Relaxed structures: P63/mmc Re(0001) on I4/mmm Ca4Bi2O(001)

10 cells of Re(0001) on 3 of Ca4Bi2O(001), with [1-100] along [010]; the film is strained by +3.0% and −0.9% in the plane and −0.6% along its normal. The learned potential PET-MAD placed the film on the substrate, for up to three pairs of terminations. DFT then relaxed up to 6 Å on each side of the interface, with the rest of the substrate held and the rest of the film rigid, and the same atoms of each slab alone.

The interface (Bi18Ca36O9Re60), relaxed in r2SCAN+rVV10:
123
Lattice="4.7218 0 0 0 14.1655 0 0 0 48" pbc="T T F"
Ca 4.719 0 6.502
Ca 4.719 4.722 6.502
Ca 4.719 9.444 6.502
Bi 2.355 2.361 6.646
Bi 2.355 7.083 6.646
Bi 2.355 11.805 6.646
Ca 2.358 -0.001 9.027
Ca 0 2.36 9.029
Ca 2.358 4.721 9.027
O 4.721 4.72 8.964
Ca 0 7.082 9.029
Ca 2.358 9.443 9.027
O 4.721 9.442 8.964
Ca 0 11.803 9.029
O 4.721 14.164 8.964
Bi 2.361 2.361 11.347
Bi 2.361 7.083 11.347
Bi 2.361 11.805 11.347
Ca 0 0 11.718
Ca 0 4.722 11.718
Ca 0 9.444 11.718
Ca 2.361 2.361 14.576
Ca 2.361 7.083 14.576
Ca 2.361 11.805 14.576
Bi 0 0 14.947
Bi 0 4.722 14.947
Bi 0 9.444 14.947
Ca 2.361 0 17.264
Ca 0 2.361 17.264
O 2.361 2.361 17.264
Ca 2.361 4.722 17.264
Ca 0 7.083 17.264
O 2.361 7.083 17.264
Ca 2.361 9.444 17.264
Ca 0 11.805 17.264
O 2.361 11.805 17.264
Bi 0 0 19.58
Bi 0 4.722 19.58
Bi 0 9.444 19.58
Ca 2.361 2.361 19.951
Ca 2.361 7.083 19.951
Ca 2.361 11.805 19.951
Ca 0 0 22.809
Ca 0 4.722 22.809
Ca 0 9.444 22.809
Bi 2.361 2.361 23.18
Bi 2.361 7.083 23.18
Bi 2.361 11.805 23.18
Ca 2.353 -0.001 25.437
O 4.711 0.002 25.374
Ca 0 2.36 25.448
O 0.003 4.72 25.388
Ca 2.365 4.723 25.45
O 0.013 9.443 25.382
Ca 0.004 7.085 25.467
Ca 2.373 9.443 25.451
Ca 0.002 11.803 25.452
Bi 2.366 11.816 27.837
Bi 2.405 2.353 27.855
Bi 2.324 7.078 27.864
Ca 0 0.003 28.017
Ca 0.017 4.693 28.036
Ca 0.021 9.467 28.057
Re 3.503 1.22 30.628
Re 1.165 2.604 30.599
Re 3.548 6.863 30.605
Re 1.204 8.243 30.634
Re 1.187 11.131 30.608
Re 3.523 12.511 30.606
Re 3.504 4.002 30.674
Re 1.202 5.482 30.668
Re 3.514 9.702 30.708
Re 1.19 13.928 30.707
Re 1.951 1.214 32.721
Re 4.315 2.605 32.717
Re 1.939 4.019 32.722
Re 4.312 5.443 32.718
Re 1.97 6.867 32.717
Re 4.32 8.271 32.724
Re 1.934 9.695 32.726
Re 4.319 11.121 32.722
Re 1.963 12.508 32.719
Re 4.3 13.945 32.717
Re 3.536 1.192 35.034
Re 1.17 2.613 35.031
Re 3.535 4.031 35.027
Re 1.175 5.442 35.024
Re 3.536 6.86 35.038
Re 1.175 8.28 35.031
Re 3.536 9.692 35.023
Re 1.173 11.107 35.032
Re 3.536 12.528 35.038
Re 1.174 13.944 35.016
Re 1.926 1.194 37.159
Re 4.287 2.611 37.159
Re 1.926 4.028 37.159
Re 4.287 5.444 37.159
Re 1.926 6.861 37.159
Re 4.287 8.277 37.159
Re 1.926 9.694 37.159
Re 4.287 11.11 37.159
Re 1.926 12.527 37.159
Re 4.287 13.943 37.159
Re 3.517 1.198 39.41
Re 1.157 2.614 39.41
Re 3.517 4.031 39.41
Re 1.157 5.447 39.41
Re 3.517 6.864 39.41
Re 1.157 8.28 39.41
Re 3.517 9.697 39.41
Re 1.157 11.114 39.41
Re 3.517 12.53 39.41
Re 1.157 13.947 39.41
Re 1.918 1.198 41.505
Re 4.279 2.615 41.505
Re 1.918 4.031 41.505
Re 4.279 5.448 41.505
Re 1.918 6.864 41.505
Re 4.279 8.281 41.505
Re 1.918 9.698 41.505
Re 4.279 11.114 41.505
Re 1.918 12.531 41.505
Re 4.279 13.947 41.505

The strained slab of P63/mmc Re(0001) alone (Re60), relaxed in r2SCAN+rVV10:
60
Lattice="4.7218 0 0 0 14.1655 0 0 0 24" pbc="T T F"
Re 3.551 1.186 6.592
Re 1.19 2.603 6.592
Re 3.551 4.02 6.593
Re 1.19 5.436 6.592
Re 3.551 6.853 6.592
Re 1.19 8.269 6.592
Re 3.551 9.686 6.593
Re 1.19 11.102 6.592
Re 3.551 12.519 6.592
Re 1.19 13.935 6.592
Re 1.967 1.187 8.657
Re 4.328 2.603 8.657
Re 1.967 4.019 8.657
Re 4.328 5.436 8.657
Re 1.967 6.853 8.657
Re 4.328 8.269 8.657
Re 1.967 9.686 8.657
Re 4.328 11.102 8.657
Re 1.967 12.519 8.657
Re 4.328 13.935 8.657
Re 3.55 1.187 10.959
Re 1.189 2.603 10.959
Re 3.55 4.02 10.959
Re 1.189 5.436 10.959
Re 3.55 6.853 10.959
Re 1.189 8.269 10.959
Re 3.55 9.686 10.959
Re 1.189 11.102 10.959
Re 3.55 12.519 10.959
Re 1.189 13.935 10.959
Re 1.944 1.186 13.094
Re 4.305 2.603 13.094
Re 1.944 4.019 13.094
Re 4.305 5.436 13.094
Re 1.944 6.853 13.094
Re 4.305 8.269 13.094
Re 1.944 9.686 13.094
Re 4.305 11.102 13.094
Re 1.944 12.519 13.094
Re 4.305 13.935 13.094
Re 3.536 1.19 15.345
Re 1.175 2.606 15.345
Re 3.536 4.023 15.345
Re 1.175 5.439 15.345
Re 3.536 6.856 15.345
Re 1.175 8.272 15.345
Re 3.536 9.689 15.345
Re 1.175 11.105 15.345
Re 3.536 12.522 15.345
Re 1.175 13.938 15.345
Re 1.936 1.19 17.44
Re 4.297 2.607 17.44
Re 1.936 4.023 17.44
Re 4.297 5.44 17.44
Re 1.936 6.856 17.44
Re 4.297 8.273 17.44
Re 1.936 9.69 17.44
Re 4.297 11.106 17.44
Re 1.936 12.523 17.44
Re 4.297 13.939 17.44
